Relaxed crystal structures

Zr6AlSn (P-6m2), relaxed in r2SCAN:
{"group": "P-6m2", "cell": {"a": 6.259, "c": 5.124}, "sites": [["Zr", "3j", 0.4972, 0.5028, 0], ["Zr", "3k", 0.8373, 0.1627, 0.5], ["Al", "1a", 0, 0, 0], ["Sn", "1d", "1/3", "2/3", 0.5]]}

Y6IrAl (Pmc21), relaxed in r2SCAN:
{"group": "Pmc2_1", "cell": {"a": 9.788, "b": 6.469, "c": 7.215}, "sites": [["Ir", "2a", 0, 0.2072, 0.882], ["Al", "2b", 0.5, 0.3123, 0.1025], ["Y", "2a", 0, 0.6183, 0.0384], ["Y", "2b", 0.5, 0.8565, 0.9942], ["Y", "4c", 0.1817, 0.07, 0.1736], ["Y", "4c", 0.2881, 0.4252, 0.8235]]}

Nb6AlBi (P4/nmm), relaxed in r2SCAN:
{"group": "P4/nmm", "origin": 2, "cell": {"a": 3.426, "c": 26.613}, "sites": [["Nb", "2c", 0.25, 0.25, 0.0302], ["Nb", "2c", 0.25, 0.25, 0.9119], ["Al", "2c", 0.25, 0.25, 0.1416], ["Nb", "2c", 0.25, 0.25, 0.8046], ["Nb", "2c", 0.25, 0.25, 0.2534], ["Nb", "2c", 0.25, 0.25, 0.6863], ["Nb", "2c", 0.25, 0.25, 0.3693], ["Bi", "2c", 0.25, 0.25, 0.5639]]}

Nb6AlPb (P4/nmm), relaxed in r2SCAN:
{"group": "P4/nmm", "origin": 2, "cell": {"a": 3.409, "c": 26.434}, "sites": [["Nb", "2c", 0.25, 0.25, 0.0304], ["Nb", "2c", 0.25, 0.25, 0.911], ["Al", "2c", 0.25, 0.25, 0.1432], ["Nb", "2c", 0.25, 0.25, 0.8028], ["Nb", "2c", 0.25, 0.25, 0.2562], ["Nb", "2c", 0.25, 0.25, 0.6827], ["Nb", "2c", 0.25, 0.25, 0.3729], ["Pb", "2c", 0.25, 0.25, 0.556]]}

Nb6HgAl (P4/nmm), relaxed in r2SCAN:
{"group": "P4/nmm", "origin": 2, "cell": {"a": 3.4, "c": 25.097}, "sites": [["Nb", "2c", 0.25, 0.25, 0.0321], ["Nb", "2c", 0.25, 0.25, 0.9058], ["Al", "2c", 0.25, 0.25, 0.1513], ["Nb", "2c", 0.25, 0.25, 0.792], ["Nb", "2c", 0.25, 0.25, 0.2707], ["Nb", "2c", 0.25, 0.25, 0.6647], ["Nb", "2c", 0.25, 0.25, 0.3928], ["Hg", "2c", 0.25, 0.25, 0.5366]]}

Nb6AlPb (Pmma), relaxed in r2SCAN:
{"group": "Pmma", "cell": {"a": 4.781, "b": 4.779, "c": 27.243}, "sites": [["Nb", "2e", 0.25, 0, 0.0283], ["Nb", "2f", 0.25, 0.5, 0.9727], ["Al", "2e", 0.25, 0, 0.9133], ["Nb", "2f", 0.25, 0.5, 0.0866], ["Nb", "2e", 0.25, 0, 0.1464], ["Nb", "2f", 0.25, 0.5, 0.855], ["Nb", "2e", 0.25, 0, 0.7986], ["Nb", "2f", 0.25, 0.5, 0.2008], ["Nb", "2e", 0.25, 0, 0.2598], ["Al", "2f", 0.25, 0.5, 0.7389], ["Nb", "2e", 0.25, 0, 0.6797], ["Nb", "2f", 0.25, 0.5, 0.3191], ["Nb", "2e", 0.25, 0, 0.3708], ["Nb", "2f", 0.25, 0.5, 0.6274], ["Pb", "2e", 0.25, 0, 0.5553], ["Pb", "2f", 0.25, 0.5, 0.4404]]}

Nb6AlPb (P4/nmm), relaxed in r2SCAN:
{"group": "P4/nmm", "origin": 2, "cell": {"a": 3.408, "c": 26.758}, "sites": [["Nb", "2c", 0.25, 0.25, 0.029], ["Nb", "2c", 0.25, 0.25, 0.91], ["Nb", "2c", 0.25, 0.25, 0.15], ["Nb", "2c", 0.25, 0.25, 0.7943], ["Al", "2c", 0.25, 0.25, 0.2618], ["Nb", "2c", 0.25, 0.25, 0.6832], ["Nb", "2c", 0.25, 0.25, 0.37], ["Pb", "2c", 0.25, 0.25, 0.5612]]}

Pt6AlPb (I4/mmm), relaxed in r2SCAN:
{"group": "I4/mmm", "cell": {"a": 3.909, "c": 36.859}, "sites": [["Pt", "2a", 0, 0, 0], ["Pt", "2b", 0, 0, 0.5], ["Pt", "8g", 0, 0.5, 0.0547], ["Pt", "4e", 0, 0, 0.1057], ["Al", "4e", 0, 0, 0.3915], ["Pt", "8g", 0, 0.5, 0.1581], ["Pb", "4e", 0, 0, 0.2143]]}

Zr6AlTe (Cmcm), relaxed in r2SCAN:
{"group": "Cmcm", "cell": {"a": 4.153, "b": 38.659, "c": 4.373}, "sites": [["Zr", "4c", 0, 0.0299, 0.25], ["Zr", "4c", 0, 0.4661, 0.25], ["Al", "4c", 0, 0.9083, 0.25], ["Zr", "4c", 0, 0.5913, 0.25], ["Zr", "4c", 0, 0.1508, 0.25], ["Zr", "4c", 0, 0.3511, 0.25], ["Te", "4c", 0, 0.794, 0.25], ["Zr", "4c", 0, 0.7189, 0.25]]}

Nb6AlBi (P4/mmm), relaxed in r2SCAN:
{"group": "P4/mmm", "cell": {"a": 3.401, "c": 41.083}, "sites": [["Al", "1a", 0, 0, 0], ["Nb", "2h", 0.5, 0.5, 0.0358], ["Nb", "2g", 0, 0, 0.0726], ["Nb", "2h", 0.5, 0.5, 0.1121], ["Nb", "2g", 0, 0, 0.1516], ["Nb", "2h", 0.5, 0.5, 0.1887], ["Al", "2g", 0, 0, 0.2242], ["Nb", "2h", 0.5, 0.5, 0.2595], ["Nb", "2g", 0, 0, 0.297], ["Nb", "2h", 0.5, 0.5, 0.3363], ["Nb", "2g", 0, 0, 0.3724], ["Bi", "2h", 0.5, 0.5, 0.4164], ["Bi", "1b", 0, 0, 0.5]]}

Nb6AlBi (P4/mmm), relaxed in r2SCAN:
{"group": "P4/mmm", "cell": {"a": 3.403, "c": 40.658}, "sites": [["Al", "1a", 0, 0, 0], ["Nb", "2h", 0.5, 0.5, 0.0361], ["Nb", "2g", 0, 0, 0.0733], ["Nb", "2h", 0.5, 0.5, 0.1133], ["Nb", "2g", 0, 0, 0.1532], ["Nb", "2h", 0.5, 0.5, 0.1905], ["Al", "2g", 0, 0, 0.2265], ["Nb", "2h", 0.5, 0.5, 0.2623], ["Nb", "2g", 0, 0, 0.3002], ["Nb", "2h", 0.5, 0.5, 0.3395], ["Nb", "2g", 0, 0, 0.377], ["Bi", "2h", 0.5, 0.5, 0.4196], ["Bi", "1d", 0.5, 0.5, 0.5]]}

Nb6AlBi (I4/mmm), relaxed in r2SCAN:
{"group": "I4/mmm", "cell": {"a": 3.425, "c": 54.34}, "sites": [["Bi", "4e", 0, 0, 0.0363], ["Nb", "4e", 0, 0, 0.4308], ["Nb", "4e", 0, 0, 0.0963], ["Nb", "4e", 0, 0, 0.3741], ["Nb", "4e", 0, 0, 0.1543], ["Al", "4e", 0, 0, 0.3194], ["Nb", "4e", 0, 0, 0.2068], ["Nb", "4e", 0, 0, 0.2648]]}

Nb6AlBi (P4/mmm), relaxed in PBEsol:
{"group": "P4/mmm", "cell": {"a": 3.366, "c": 40.441}, "sites": [["Al", "1a", 0, 0, 0], ["Nb", "2h", 0.5, 0.5, 0.0351], ["Nb", "2g", 0, 0, 0.0735], ["Nb", "2h", 0.5, 0.5, 0.1129], ["Nb", "2g", 0, 0, 0.151], ["Al", "2h", 0.5, 0.5, 0.1864], ["Nb", "2g", 0, 0, 0.2223], ["Nb", "2h", 0.5, 0.5, 0.2598], ["Nb", "2g", 0, 0, 0.2997], ["Nb", "2h", 0.5, 0.5, 0.3392], ["Nb", "2g", 0, 0, 0.3759], ["Bi", "2h", 0.5, 0.5, 0.4201], ["Bi", "1d", 0.5, 0.5, 0.5]]}

Ta6AlBi (P4/mmm), relaxed in PBEsol:
{"group": "P4/mmm", "cell": {"a": 3.373, "c": 40.441}, "sites": [["Al", "1a", 0, 0, 0], ["Ta", "2h", 0.5, 0.5, 0.0358], ["Ta", "2g", 0, 0, 0.0735], ["Ta", "2h", 0.5, 0.5, 0.1132], ["Ta", "2g", 0, 0, 0.1509], ["Al", "2h", 0.5, 0.5, 0.1866], ["Ta", "2g", 0, 0, 0.2226], ["Ta", "2h", 0.5, 0.5, 0.26], ["Ta", "2g", 0, 0, 0.3], ["Ta", "2h", 0.5, 0.5, 0.3393], ["Ta", "2g", 0, 0, 0.3757], ["Bi", "2h", 0.5, 0.5, 0.42], ["Bi", "1d", 0.5, 0.5, 0.5]]}

Ta6AlBi (P4mm), relaxed in PBEsol:
{"group": "P4mm", "cell": {"a": 3.376, "c": 40.381}, "sites": [["Bi", "1b", 0.5, 0.5, 0], ["Bi", "1b", 0.5, 0.5, 0.08], ["Ta", "1a", 0, 0, 0.1236], ["Ta", "1b", 0.5, 0.5, 0.1606], ["Ta", "1a", 0, 0, 0.1999], ["Ta", "1b", 0.5, 0.5, 0.2378], ["Al", "1a", 0, 0, 0.2738], ["Ta", "1b", 0.5, 0.5, 0.3098], ["Ta", "1a", 0, 0, 0.3475], ["Ta", "1b", 0.5, 0.5, 0.3872], ["Ta", "1a", 0, 0, 0.425], ["Al", "1b", 0.5, 0.5, 0.4609], ["Ta", "1a", 0, 0, 0.4969], ["Ta", "1b", 0.5, 0.5, 0.5345], ["Ta", "1a", 0, 0, 0.5736], ["Ta", "1b", 0.5, 0.5, 0.6137], ["Ta", "1a", 0, 0, 0.6528], ["Ta", "1b", 0.5, 0.5, 0.6901], ["Al", "1a", 0, 0, 0.7264], ["Ta", "1b", 0.5, 0.5, 0.7626], ["Ta", "1a", 0, 0, 0.8003], ["Ta", "1b", 0.5, 0.5, 0.8396], ["Ta", "1a", 0, 0, 0.8764], ["Bi", "1b", 0.5, 0.5, 0.9201]]}

Ta6AlBi (P4/mmm), relaxed in r2SCAN:
{"group": "P4/mmm", "cell": {"a": 3.4, "c": 40.624}, "sites": [["Al", "1a", 0, 0, 0], ["Ta", "2h", 0.5, 0.5, 0.0359], ["Ta", "2g", 0, 0, 0.0735], ["Ta", "2h", 0.5, 0.5, 0.1133], ["Ta", "2g", 0, 0, 0.1508], ["Al", "2h", 0.5, 0.5, 0.1867], ["Ta", "2g", 0, 0, 0.2227], ["Ta", "2h", 0.5, 0.5, 0.2602], ["Ta", "2g", 0, 0, 0.3001], ["Ta", "2h", 0.5, 0.5, 0.3395], ["Ta", "2g", 0, 0, 0.3759], ["Bi", "2h", 0.5, 0.5, 0.4195], ["Bi", "1d", 0.5, 0.5, 0.5]]}

Nb6HgAl (P4/nmm), relaxed in r2SCAN:
{"group": "P4/nmm", "origin": 2, "cell": {"a": 3.387, "c": 50.936}, "sites": [["Nb", "2c", 0.25, 0.25, 0.0159], ["Nb", "2c", 0.25, 0.25, 0.9537], ["Al", "2c", 0.25, 0.25, 0.0748], ["Nb", "2c", 0.25, 0.25, 0.8965], ["Nb", "2c", 0.25, 0.25, 0.1336], ["Nb", "2c", 0.25, 0.25, 0.8344], ["Nb", "2c", 0.25, 0.25, 0.1976], ["Nb", "2c", 0.25, 0.25, 0.7726], ["Al", "2c", 0.25, 0.25, 0.2563], ["Nb", "2c", 0.25, 0.25, 0.7148], ["Nb", "2c", 0.25, 0.25, 0.3149], ["Nb", "2c", 0.25, 0.25, 0.6529], ["Nb", "2c", 0.25, 0.25, 0.379], ["Nb", "2c", 0.25, 0.25, 0.5929], ["Hg", "2c", 0.25, 0.25, 0.4417], ["Hg", "2c", 0.25, 0.25, 0.52]]}

Nb6AlBi (Pmma), relaxed in r2SCAN:
{"group": "Pmma", "cell": {"a": 4.815, "b": 40.685, "c": 4.818}, "sites": [["Nb", "4k", 0.25, 0.036, 0.25], ["Nb", "4k", 0.25, 0.0732, 0.75], ["Nb", "4k", 0.25, 0.1131, 0.25], ["Nb", "4k", 0.25, 0.1529, 0.75], ["Nb", "4k", 0.25, 0.1903, 0.2499], ["Nb", "4k", 0.25, 0.2619, 0.2499], ["Nb", "4k", 0.25, 0.2998, 0.7498], ["Nb", "4k", 0.25, 0.3391, 0.2498], ["Nb", "4k", 0.25, 0.3766, 0.7497], ["Al", "2e", 0.25, 0, 0.75], ["Al", "4k", 0.25, 0.2262, 0.7499], ["Bi", "2f", 0.25, 0.5, 0.2065], ["Bi", "4k", 0.25, 0.4189, 0.2486]]}

Nb6HgAl (P4/nmm), relaxed in r2SCAN:
{"group": "P4/nmm", "origin": 2, "cell": {"a": 3.381, "c": 77.171}, "sites": [["Nb", "2c", 0.25, 0.25, 0.0108], ["Nb", "2c", 0.25, 0.25, 0.9686], ["Nb", "2c", 0.25, 0.25, 0.0514], ["Al", "2c", 0.25, 0.25, 0.9295], ["Nb", "2c", 0.25, 0.25, 0.0896], ["Nb", "2c", 0.25, 0.25, 0.8907], ["Nb", "2c", 0.25, 0.25, 0.1305], ["Nb", "2c", 0.25, 0.25, 0.8484], ["Nb", "2c", 0.25, 0.25, 0.1713], ["Al", "2c", 0.25, 0.25, 0.8096], ["Nb", "2c", 0.25, 0.25, 0.2096], ["Nb", "2c", 0.25, 0.25, 0.7707], ["Nb", "2c", 0.25, 0.25, 0.2504], ["Nb", "2c", 0.25, 0.25, 0.7284], ["Nb", "2c", 0.25, 0.25, 0.2913], ["Al", "2c", 0.25, 0.25, 0.6896], ["Nb", "2c", 0.25, 0.25, 0.3295], ["Nb", "2c", 0.25, 0.25, 0.6509], ["Nb", "2c", 0.25, 0.25, 0.3704], ["Nb", "2c", 0.25, 0.25, 0.6085], ["Nb", "2c", 0.25, 0.25, 0.4101], ["Hg", "2c", 0.25, 0.25, 0.567], ["Hg", "2c", 0.25, 0.25, 0.4587], ["Hg", "2c", 0.25, 0.25, 0.5139]]}

Ta6AlBi (I4/mmm), relaxed in r2SCAN:
{"group": "I4/mmm", "cell": {"a": 3.374, "c": 168.19}, "sites": [["Ta", "4e", 0, 0, 0.2549], ["Ta", "4e", 0, 0, 0.2356], ["Ta", "4e", 0, 0, 0.2735], ["Al", "4e", 0, 0, 0.2177], ["Ta", "4e", 0, 0, 0.2911], ["Ta", "4e", 0, 0, 0.1999], ["Ta", "4e", 0, 0, 0.3098], ["Ta", "4e", 0, 0, 0.1805], ["Ta", "4e", 0, 0, 0.3285], ["Al", "4e", 0, 0, 0.1627], ["Ta", "4e", 0, 0, 0.3461], ["Ta", "4e", 0, 0, 0.1449], ["Ta", "4e", 0, 0, 0.3648], ["Ta", "4e", 0, 0, 0.1255], ["Ta", "4e", 0, 0, 0.3835], ["Al", "4e", 0, 0, 0.1077], ["Ta", "4e", 0, 0, 0.401], ["Ta", "4e", 0, 0, 0.0899], ["Ta", "4e", 0, 0, 0.4199], ["Ta", "4e", 0, 0, 0.0705], ["Ta", "4e", 0, 0, 0.4381], ["Bi", "4e", 0, 0, 0.0506], ["Bi", "4e", 0, 0, 0.0287], ["Bi", "4e", 0, 0, 0.0104]]}
